Relaxed structures from a DFT study of Ti on Ga's site at the threading edge (a-type) dislocation in GaN (P63mc)

They can include metastable forms and reference structures, such as a clean host or a free molecule. Learned potentials proposed many of the starting structures, and made any amorphous part.

The defect in the dipole's cell (Ga339N340Ti, charge +1), relaxed in r2SCAN:
680
Lattice="27.1054 0 -0.0001 1.511 27.6512 -0.0001 0 0 10.3674" pbc="T T T"
Ga 16.185 1.616 -0.001
Ga 12.817 1.772 -0.001
Ga 7.866 4.753 0
Ga 17.974 9.809 0.003
Ga 21.074 9.774 0.003
Ga 14.909 9.944 0.002
Ga 24.165 9.851 0.002
Ga 27.195 10.043 -0.001
Ga 11.895 10.13 0
Ga 19.52 12.547 0.007
Ga 22.579 12.567 0.006
Ga 16.494 12.691 0.005
Ga 25.589 12.763 0
Ga 13.5 12.896 0.002
Ga 10.526 13.123 0
Ga 21.04 15.265 0.009
Ga 18.045 15.416 0.012
Ga 24.021 15.464 0.004
Ga 15.075 15.662 0.007
Ga 26.988 15.757 0
Ga 12.078 15.863 0.004
Ga 2.9 15.97 0
Ga 9.047 16.014 0.002
Ga 5.971 16.054 -0.001
Ga 19.624 18.074 0.031
Ga 22.418 18.111 0.028
Ga 16.72 18.414 0.017
Ga 25.349 18.455 0.005
Ga 13.695 18.605 0.009
Ga 1.28 18.679 0.001
Ga 10.622 18.747 0.004
Ga 4.382 18.794 0
Ga 7.508 18.815 0.001
Ga 18.797 21.117 0.024
Ga 15.558 21.289 0.007
Ga 12.333 21.449 0.003
Ga 9.116 21.542 0
Ga 20.981 23.714 0.014
Ga 17.508 23.904 0.012
Ga 24.579 23.92 0.01
Ga 14.136 24.08 0.004
Ga 10.805 24.229 0.001
Ga 19.335 26.5 0.001
Ga 22.716 26.494 0
Ga 15.934 26.666 0.003
Ga 26.144 26.668 0
Ga 12.55 26.841 0.001
N 5.211 7.795 1.949
N 6.78 7.806 1.95
N 17.977 9.819 1.948
N 21.077 9.782 1.947
N 24.169 9.86 1.945
N 14.906 9.956 1.949
N 11.878 10.146 1.945
N 27.21 10.054 1.942
N 3.034 10.375 1.922
N 8.942 10.419 1.923
N 5.987 10.649 1.898
N 19.527 12.565 1.942
N 22.573 12.585 1.94
N 16.504 12.707 1.946
N 25.581 12.777 1.939
N 13.509 12.917 1.947
N 1.435 13.066 1.936
N 10.533 13.137 1.938
N 4.437 13.293 1.927
N 7.526 13.314 1.928
N 21.038 15.3 1.929
N 18.047 15.433 1.944
N 24.022 15.475 1.934
N 26.974 15.782 1.94
N 12.088 15.881 1.946
N 2.886 15.99 1.937
N 9.058 16.032 1.94
N 5.97 16.069 1.938
N 19.572 18.113 1.936
N 22.489 18.133 1.932
N 25.366 18.492 1.936
N 1.285 18.694 1.94
N 4.383 18.802 1.943
N 7.51 18.822 1.945
N 10.622 18.758 1.947
N 23.454 21.169 1.853
N 26.574 21.339 1.944
N 2.677 21.483 1.949
N 19.52 1.53 1.963
N 16.191 1.588 1.965
N 22.856 1.573 1.963
N 12.817 1.746 1.965
N 26.248 1.724 1.962
N 2.558 1.908 1.965
N 9.421 1.925 1.967
N 5.993 2.086 1.972
N 17.881 4.279 1.959
N 21.164 4.264 1.958
N 24.471 4.334 1.959
N 14.586 4.372 1.961
N 0.728 4.493 1.961
N 11.242 4.535 1.963
N 4.166 4.705 1.97
N 7.817 4.725 1.972
N 19.524 7.011 1.954
N 22.733 7.031 1.953
N 16.323 7.076 1.955
N 25.954 7.144 1.953
N 13.12 7.213 1.955
N 2.091 7.359 1.95
N 9.892 7.413 1.952
N 15.084 15.686 1.95
N 16.692 18.441 1.954
N 13.684 18.622 1.95
N 18.583 21.153 1.951
N 15.488 21.3 1.958
N 12.314 21.449 1.955
N 9.113 21.538 1.953
N 5.898 21.551 1.952
N 21.026 23.641 1.98
N 17.509 23.886 1.975
N 24.554 23.896 1.966
N 14.134 24.063 1.965
N 27.954 24.079 1.958
N 4.197 24.223 1.958
N 10.807 24.211 1.962
N 7.506 24.269 1.96
N 19.348 26.461 1.971
N 22.712 26.458 1.97
N 15.939 26.637 1.968
N 26.138 26.633 1.963
N 2.44 26.812 1.962
N 12.553 26.815 1.965
N 5.829 26.967 1.965
N 9.178 26.968 1.966
Ga 19.9 19.936 2.534
Ga 22.127 19.954 2.501
Ga 17.847 0.679 2.592
Ga 21.191 0.677 2.59
Ga 14.468 0.83 2.593
Ga 24.585 0.826 2.591
Ga 0.888 1.001 2.592
Ga 11.082 1.006 2.594
Ga 4.308 1.171 2.589
Ga 7.679 1.173 2.59
Ga 16.215 3.441 2.591
Ga 19.519 3.383 2.591
Ga 22.83 3.424 2.59
Ga 12.879 3.59 2.592
Ga 26.185 3.565 2.59
Ga 2.482 3.751 2.594
Ga 9.497 3.769 2.595
Ga 5.995 3.967 2.595
Ga 17.907 6.124 2.592
Ga 21.134 6.108 2.592
Ga 14.684 6.218 2.591
Ga 24.373 6.176 2.59
Ga 0.528 6.331 2.589
Ga 11.448 6.378 2.59
Ga 3.818 6.53 2.59
Ga 8.174 6.553 2.592
Ga 19.519 8.849 2.596
Ga 16.401 8.917 2.596
Ga 22.649 8.868 2.595
Ga 25.757 8.979 2.595
Ga 13.322 9.057 2.596
Ga 1.701 9.184 2.594
Ga 10.29 9.246 2.595
Ga 4.611 9.551 2.587
Ga 7.378 9.569 2.587
Ga 17.978 11.648 2.598
Ga 21.057 11.607 2.597
Ga 24.132 11.688 2.595
Ga 14.943 11.798 2.597
Ga 27.153 11.893 2.591
Ga 11.945 11.997 2.593
Ga 3.009 12.194 2.59
Ga 8.973 12.239 2.591
Ga 5.989 12.405 2.589
Ga 19.511 14.376 2.599
Ga 22.574 14.396 2.597
Ga 16.496 14.537 2.599
Ga 25.585 14.602 2.592
Ga 13.522 14.764 2.595
Ga 1.442 14.894 2.59
Ga 10.528 14.968 2.593
Ga 4.449 15.095 2.591
Ga 7.508 15.118 2.592
Ga 21.033 17.087 2.595
Ga 18.05 17.245 2.605
Ga 24.019 17.282 2.594
Ga 15.124 17.53 2.6
Ga 26.947 17.612 2.591
Ga 12.112 17.717 2.595
Ga 2.866 17.81 2.591
Ga 5.954 17.889 2.591
Ga 9.052 17.855 2.593
Ga 16.97 20.261 2.604
Ga 25.092 20.3 2.576
Ga 1.123 20.515 2.585
Ga 13.851 20.453 2.593
Ga 4.31 20.627 2.587
Ga 7.504 20.65 2.589
Ga 10.689 20.588 2.591
Ga 19.142 22.915 2.606
Ga 22.892 22.953 2.572
Ga 15.753 23.121 2.592
Ga 26.324 23.158 2.586
Ga 2.566 23.312 2.586
Ga 12.429 23.28 2.59
Ga 5.866 23.385 2.588
Ga 9.143 23.372 2.59
Ga 21.026 25.557 2.591
Ga 17.593 25.724 2.595
Ga 24.471 25.738 2.59
Ga 14.201 25.899 2.593
Ga 27.887 25.914 2.589
Ga 4.168 26.064 2.589
Ga 7.505 26.112 2.589
Ga 10.834 26.054 2.591
N 17.912 6.127 4.545
N 21.127 6.114 4.545
N 14.71 6.217 4.544
N 24.347 6.181 4.543
N 0.446 6.322 4.539
N 11.534 6.364 4.541
N 3.561 6.489 4.519
N 8.437 6.509 4.521
N 19.516 8.844 4.54
N 16.403 8.907 4.54
N 22.643 8.863 4.538
N 13.341 9.042 4.538
N 25.741 8.968 4.535
N 1.661 9.165 4.529
N 10.333 9.222 4.532
N 4.539 9.537 4.499
N 7.453 9.554 4.5
N 17.969 11.633 4.537
N 21.056 11.596 4.536
N 24.14 11.674 4.533
N 14.939 11.783 4.538
N 27.158 11.88 4.532
N 11.943 11.977 4.537
N 3.004 12.191 4.521
N 8.979 12.234 4.523
N 5.99 12.37 4.509
N 19.501 14.352 4.531
N 22.588 14.373 4.528
N 16.494 14.528 4.537
N 25.591 14.596 4.53
N 13.517 14.747 4.54
N 1.446 14.887 4.529
N 10.523 14.957 4.534
N 4.454 15.081 4.526
N 7.501 15.102 4.527
N 21.036 17.015 4.51
N 18.085 17.248 4.534
N 23.995 17.286 4.52
N 15.148 17.518 4.545
N 26.923 17.61 4.533
N 12.12 17.708 4.542
N 2.857 17.804 4.533
N 9.049 17.847 4.537
N 5.949 17.884 4.535
N 24.933 20.305 4.529
N 28.177 20.519 4.542
N 4.293 20.633 4.543
N 10.703 20.589 4.547
N 7.502 20.654 4.544
N 22.861 22.957 4.544
N 2.554 23.329 4.55
N 5.861 23.4 4.549
N 17.845 0.696 4.559
N 21.194 0.696 4.557
N 14.47 0.851 4.557
N 24.583 0.851 4.554
N 0.885 1.028 4.555
N 11.085 1.028 4.558
N 4.311 1.204 4.56
N 7.675 1.204 4.561
N 19.519 3.396 4.552
N 22.827 3.441 4.551
N 16.217 3.454 4.552
N 12.888 3.603 4.553
N 26.175 3.584 4.551
N 2.468 3.765 4.558
N 9.512 3.78 4.56
N 5.994 4.026 4.572
N 20.253 19.86 4.574
N 21.818 19.871 4.578
N 17.136 20.252 4.561
N 13.905 20.451 4.553
N 19.206 22.936 4.576
N 15.781 23.129 4.562
N 26.297 23.169 4.552
N 12.438 23.293 4.555
N 9.144 23.386 4.551
N 21.03 25.576 4.567
N 17.602 25.739 4.562
N 24.466 25.756 4.556
N 14.206 25.919 4.558
N 27.881 25.939 4.553
N 4.168 26.09 4.554
N 7.504 26.133 4.554
N 10.832 26.077 4.557
Ga 4.885 7.712 5.083
Ga 7.111 7.729 5.085
Ga 16.186 1.615 5.183
Ga 19.519 1.556 5.182
Ga 22.859 1.605 5.181
Ga 12.817 1.771 5.183
Ga 26.248 1.755 5.181
Ga 2.555 1.935 5.181
Ga 9.425 1.947 5.183
Ga 5.995 2.122 5.179
Ga 17.88 4.294 5.181
Ga 21.161 4.282 5.181
Ga 14.59 4.387 5.179
Ga 24.465 4.354 5.179
Ga 0.71 4.509 5.176
Ga 11.261 4.546 5.177
Ga 4.121 4.734 5.182
Ga 7.866 4.753 5.184
Ga 19.521 7.014 5.182
Ga 22.719 7.035 5.181
Ga 16.333 7.076 5.181
Ga 25.91 7.145 5.178
Ga 13.166 7.21 5.178
Ga 1.946 7.35 5.177
Ga 10.042 7.401 5.179
Ga 17.973 9.807 5.187
Ga 21.074 9.772 5.187
Ga 24.165 9.849 5.186
Ga 14.91 9.944 5.185
Ga 27.195 10.042 5.183
Ga 11.895 10.131 5.184
Ga 3.013 10.373 5.177
Ga 8.968 10.415 5.178
Ga 5.99 10.573 5.165
Ga 19.518 12.542 5.191
Ga 22.58 12.563 5.189
Ga 16.495 12.692 5.189
Ga 25.59 12.761 5.184
Ga 13.5 12.896 5.186
Ga 1.446 13.054 5.181
Ga 10.526 13.123 5.183
Ga 4.453 13.263 5.18
Ga 7.515 13.285 5.181
Ga 21.038 15.252 5.195
Ga 18.05 15.42 5.194
Ga 24.022 15.459 5.189
Ga 15.077 15.664 5.19
Ga 26.984 15.762 5.182
Ga 12.079 15.863 5.188
Ga 2.898 15.971 5.183
Ga 9.047 16.014 5.185
Ga 5.971 16.054 5.183
Ga 19.645 18.093 5.201
Ga 22.421 18.099 5.182
Ga 16.729 18.416 5.201
Ga 25.333 18.472 5.183
Ga 13.698 18.606 5.192
Ga 1.276 18.681 5.184
Ga 10.623 18.747 5.188
Ga 4.38 18.795 5.184
Ga 7.508 18.815 5.185
Ga 18.845 21.112 5.205
Ga 23.229 21.148 5.158
Ga 15.57 21.289 5.19
Ga 26.509 21.336 5.174
Ga 12.336 21.448 5.186
Ga 2.659 21.489 5.18
Ga 9.117 21.542 5.184
Ga 5.894 21.558 5.182
Ga 21.021 23.702 5.185
Ga 17.517 23.901 5.193
Ga 24.551 23.921 5.178
Ga 14.138 24.079 5.187
Ga 27.954 24.104 5.181
Ga 4.2 24.244 5.181
Ga 10.806 24.228 5.184
Ga 7.506 24.285 5.182
Ga 19.34 26.497 5.184
Ga 22.718 26.498 5.182
Ga 15.935 26.665 5.187
Ga 26.142 26.669 5.183
Ga 2.444 26.844 5.182
Ga 12.55 26.84 5.185
Ga 5.835 26.995 5.181
Ga 9.174 26.993 5.182
N 19.52 1.53 7.147
N 16.192 1.587 7.149
N 22.856 1.573 7.147
N 12.817 1.746 7.148
N 26.248 1.724 7.146
N 2.558 1.908 7.149
N 17.881 4.279 7.143
N 21.164 4.264 7.142
N 24.471 4.334 7.143
N 14.586 4.372 7.144
N 0.728 4.493 7.145
N 11.242 4.535 7.147
N 19.524 7.011 7.138
N 22.733 7.031 7.137
N 16.323 7.075 7.138
N 25.954 7.144 7.137
N 13.12 7.213 7.139
N 2.091 7.359 7.134
N 9.892 7.413 7.136
N 5.211 7.795 7.132
N 6.78 7.806 7.133
N 17.977 9.818 7.132
N 21.077 9.781 7.131
N 24.169 9.86 7.129
N 14.906 9.956 7.132
N 11.878 10.146 7.129
N 27.21 10.054 7.125
N 3.034 10.375 7.105
N 8.942 10.419 7.106
N 5.987 10.649 7.082
N 19.527 12.565 7.127
N 22.573 12.585 7.124
N 16.504 12.707 7.13
N 25.581 12.777 7.123
N 13.509 12.918 7.131
N 1.435 13.066 7.119
N 10.533 13.137 7.122
N 4.437 13.293 7.111
N 7.526 13.314 7.112
N 21.038 15.298 7.117
N 18.048 15.431 7.126
N 24.022 15.477 7.121
N 15.084 15.687 7.134
N 26.974 15.781 7.123
N 12.088 15.881 7.129
N 2.886 15.99 7.121
N 9.058 16.032 7.124
N 5.97 16.069 7.122
N 19.574 18.109 7.118
N 22.489 18.131 7.104
N 16.694 18.441 7.138
N 25.367 18.494 7.12
N 13.685 18.623 7.134
N 1.287 18.695 7.124
N 4.384 18.802 7.127
N 7.51 18.822 7.129
N 10.623 18.758 7.131
N 18.604 21.145 7.139
N 23.475 21.184 7.108
N 15.493 21.301 7.14
N 26.582 21.341 7.127
N 12.315 21.449 7.139
N 2.679 21.484 7.132
N 9.114 21.538 7.137
N 5.899 21.552 7.135
N 24.554 23.9 7.148
N 14.135 24.063 7.148
N 27.954 24.08 7.142
N 4.198 24.223 7.142
N 10.807 24.211 7.145
N 7.506 24.269 7.143
N 26.138 26.634 7.148
N 2.441 26.812 7.146
N 12.553 26.815 7.149
N 5.83 26.967 7.148
N 9.179 26.968 7.15
N 9.421 1.925 7.151
N 5.993 2.086 7.156
N 4.166 4.705 7.154
N 7.817 4.725 7.155
N 21.037 23.635 7.166
N 17.513 23.882 7.158
N 19.35 26.459 7.155
N 22.713 26.459 7.154
N 15.94 26.636 7.151
Ga 22.123 19.966 7.555
Ga 19.896 19.911 7.738
Ga 22.9 22.956 7.745
Ga 17.848 0.677 7.774
Ga 21.191 0.676 7.774
Ga 14.469 0.829 7.776
Ga 24.585 0.826 7.774
Ga 0.888 1.002 7.775
Ga 11.082 1.005 7.777
Ga 4.308 1.172 7.773
Ga 7.679 1.173 7.774
Ga 16.215 3.44 7.775
Ga 19.519 3.383 7.775
Ga 22.83 3.424 7.774
Ga 12.879 3.59 7.775
Ga 26.185 3.566 7.774
Ga 2.482 3.751 7.778
Ga 9.497 3.769 7.779
Ga 5.995 3.967 7.779
Ga 17.907 6.124 7.776
Ga 21.134 6.108 7.775
Ga 14.684 6.218 7.775
Ga 24.373 6.176 7.774
Ga 0.528 6.331 7.773
Ga 11.448 6.378 7.774
Ga 3.818 6.53 7.774
Ga 8.174 6.553 7.776
Ga 19.519 8.848 7.779
Ga 16.401 8.917 7.78
Ga 22.649 8.868 7.779
Ga 25.757 8.979 7.778
Ga 13.322 9.057 7.779
Ga 1.701 9.184 7.778
Ga 10.291 9.246 7.779
Ga 4.611 9.551 7.771
Ga 7.378 9.569 7.771
Ga 17.978 11.648 7.782
Ga 21.057 11.607 7.781
Ga 24.132 11.688 7.779
Ga 14.943 11.798 7.78
Ga 27.153 11.893 7.775
Ga 11.945 11.997 7.776
Ga 3.009 12.194 7.773
Ga 8.973 12.239 7.774
Ga 5.989 12.404 7.773
Ga 19.51 14.376 7.783
Ga 22.576 14.395 7.78
Ga 16.496 14.536 7.781
Ga 25.585 14.603 7.774
Ga 13.522 14.764 7.778
Ga 1.442 14.894 7.773
Ga 10.529 14.968 7.776
Ga 4.449 15.095 7.775
Ga 7.508 15.118 7.776
Ga 21.037 17.087 7.772
Ga 18.05 17.242 7.784
Ga 24.019 17.287 7.774
Ga 15.125 17.53 7.783
Ga 26.948 17.612 7.77
Ga 12.112 17.717 7.778
Ga 2.867 17.81 7.774
Ga 5.955 17.889 7.774
Ga 9.052 17.855 7.776
Ga 16.973 20.262 7.781
Ga 25.099 20.302 7.751
Ga 1.126 20.516 7.766
Ga 13.853 20.453 7.775
Ga 4.312 20.628 7.77
Ga 7.505 20.65 7.773
Ga 10.69 20.588 7.774
Ga 19.147 22.915 7.785
Ga 15.754 23.122 7.775
Ga 26.323 23.159 7.762
Ga 2.567 23.312 7.769
Ga 12.429 23.28 7.774
Ga 5.866 23.385 7.772
Ga 9.143 23.372 7.773
Ga 21.028 25.553 7.77
Ga 17.594 25.722 7.777
Ga 24.472 25.738 7.77
Ga 14.202 25.899 7.777
Ga 27.887 25.915 7.772
Ga 4.169 26.064 7.772
Ga 7.505 26.112 7.773
Ga 10.835 26.054 7.775
N 17.845 0.697 9.742
N 21.194 0.692 9.741
N 24.581 0.849 9.737
N 14.47 0.851 9.74
N 0.884 1.028 9.739
N 11.084 1.028 9.741
N 4.311 1.204 9.744
N 7.674 1.204 9.745
N 19.519 3.395 9.736
N 22.827 3.44 9.735
N 16.217 3.454 9.736
N 12.888 3.603 9.736
N 26.175 3.583 9.735
N 2.468 3.765 9.742
N 9.512 3.78 9.744
N 17.912 6.127 9.729
N 21.127 6.114 9.729
N 14.71 6.217 9.728
N 24.347 6.181 9.727
N 0.446 6.322 9.723
N 11.534 6.364 9.724
N 3.56 6.489 9.703
N 8.437 6.509 9.704
N 19.516 8.845 9.724
N 16.404 8.908 9.723
N 22.643 8.864 9.722
N 13.341 9.041 9.721
N 25.74 8.969 9.718
N 1.661 9.166 9.713
N 10.333 9.222 9.716
N 4.539 9.536 9.683
N 7.453 9.554 9.684
N 17.971 11.636 9.721
N 21.056 11.599 9.72
N 24.138 11.677 9.717
N 14.938 11.782 9.722
N 27.157 11.881 9.715
N 11.942 11.977 9.72
N 3.005 12.19 9.704
N 8.979 12.233 9.706
N 5.99 12.369 9.693
N 19.504 14.36 9.715
N 22.586 14.379 9.711
N 16.491 14.526 9.72
N 25.589 14.6 9.713
N 13.516 14.746 9.723
N 1.448 14.885 9.712
N 10.522 14.957 9.717
N 4.455 15.08 9.709
N 7.501 15.102 9.711
N 21.043 17.042 9.693
N 18.074 17.242 9.714
N 23.985 17.302 9.704
N 15.143 17.517 9.728
N 26.931 17.602 9.713
N 12.118 17.707 9.725
N 2.86 17.803 9.717
N 9.049 17.847 9.721
N 5.95 17.883 9.718
N 17.117 20.25 9.739
N 24.948 20.294 9.724
N 13.899 20.45 9.735
N 28.185 20.516 9.725
N 4.295 20.632 9.726
N 10.701 20.589 9.731
N 7.502 20.654 9.728
N 22.856 22.925 9.745
N 15.778 23.129 9.746
N 26.304 23.164 9.733
N 2.557 23.328 9.733
N 12.437 23.293 9.739
N 5.862 23.4 9.733
N 9.143 23.386 9.735
N 21.026 25.573 9.748
N 17.6 25.74 9.745
N 24.464 25.744 9.74
N 14.205 25.919 9.742
N 27.881 25.937 9.737
N 4.169 26.09 9.738
N 7.504 26.133 9.738
N 10.832 26.077 9.741
N 5.994 4.026 9.755
N 20.208 19.854 9.768
N 19.196 22.932 9.757
N 21.675 19.981 9.891
Ga 4.885 7.712 10.267
Ga 7.111 7.729 10.269
Ga 5.99 10.572 10.349
Ti 23.182 21.089 10.29
Ga 19.519 1.555 10.366
Ga 22.858 1.604 10.365
Ga 26.248 1.755 10.365
Ga 2.555 1.935 10.365
Ga 9.425 1.947 10.366
Ga 5.995 2.122 10.363
Ga 17.881 4.294 10.365
Ga 21.161 4.282 10.364
Ga 14.59 4.387 10.363
Ga 24.464 4.354 10.362
Ga 0.71 4.508 10.36
Ga 11.261 4.546 10.36
Ga 4.121 4.734 10.366
Ga 19.522 7.015 10.366
Ga 22.719 7.036 10.365
Ga 16.333 7.077 10.365
Ga 25.91 7.145 10.362
Ga 13.166 7.21 10.362
Ga 1.945 7.35 10.361
Ga 10.042 7.401 10.362
Ga 3.014 10.372 10.361
Ga 8.968 10.415 10.361
Ga 1.447 13.052 10.365
Ga 4.454 13.263 10.364
Ga 7.515 13.285 10.365
Ga 26.528 21.335 10.363
Ga 2.664 21.489 10.365
Ga 5.895 21.558 10.366
Ga 27.96 24.105 10.366
Ga 4.201 24.245 10.365
Ga 7.507 24.286 10.366
Ga 2.445 26.844 10.366
Ga 5.835 26.995 10.365
Ga 9.174 26.993 10.366
